Relaxed crystal structures

WFe (Cmmm), relaxed in r2SCAN:
{"group": "Cmmm", "cell": {"a": 3.118, "b": 4.236, "c": 4.198}, "sites": [["Fe", "2a", 0, 0, 0], ["W", "2c", 0.5, 0, 0.5]]}

FePt (Imma), relaxed in r2SCAN:
{"group": "Imma", "cell": {"a": 3.782, "b": 3.79, "c": 15.548}, "sites": [["Fe", "4e", 0, 0.25, 0.0606], ["Fe", "4e", 0, 0.25, 0.8141], ["Pt", "4e", 0, 0.25, 0.3124], ["Pt", "4e", 0, 0.25, 0.5627]]}

FeOs (P4/nmm), relaxed in r2SCAN:
{"group": "P4/nmm", "origin": 2, "cell": {"a": 2.83, "c": 6.524}, "sites": [["Fe", "2c", 0.25, 0.25, 0.1098], ["Os", "2c", 0.25, 0.25, 0.633]]}

ThFe (Cmcm), relaxed in r2SCAN:
{"group": "Cmcm", "cell": {"a": 3.875, "b": 11.253, "c": 4.183}, "sites": [["Th", "4c", 0, 0.14, 0.25], ["Fe", "4c", 0, 0.4397, 0.25]]}

FePt (Imma), relaxed in r2SCAN:
{"group": "Imma", "cell": {"a": 3.752, "b": 3.822, "c": 31.041}, "sites": [["Fe", "4e", 0, 0.25, 0.0309], ["Fe", "4e", 0, 0.25, 0.9061], ["Fe", "4e", 0, 0.25, 0.1553], ["Fe", "4e", 0, 0.25, 0.7821], ["Pt", "4e", 0, 0.25, 0.5313], ["Pt", "4e", 0, 0.25, 0.4064], ["Pt", "4e", 0, 0.25, 0.6563], ["Pt", "4e", 0, 0.25, 0.2814]]}

ReFe (P4/nmm), relaxed in r2SCAN:
{"group": "P4/nmm", "origin": 2, "cell": {"a": 2.993, "c": 5.948}, "sites": [["Fe", "2c", 0.25, 0.25, 0.1094], ["Re", "2c", 0.25, 0.25, 0.6277]]}
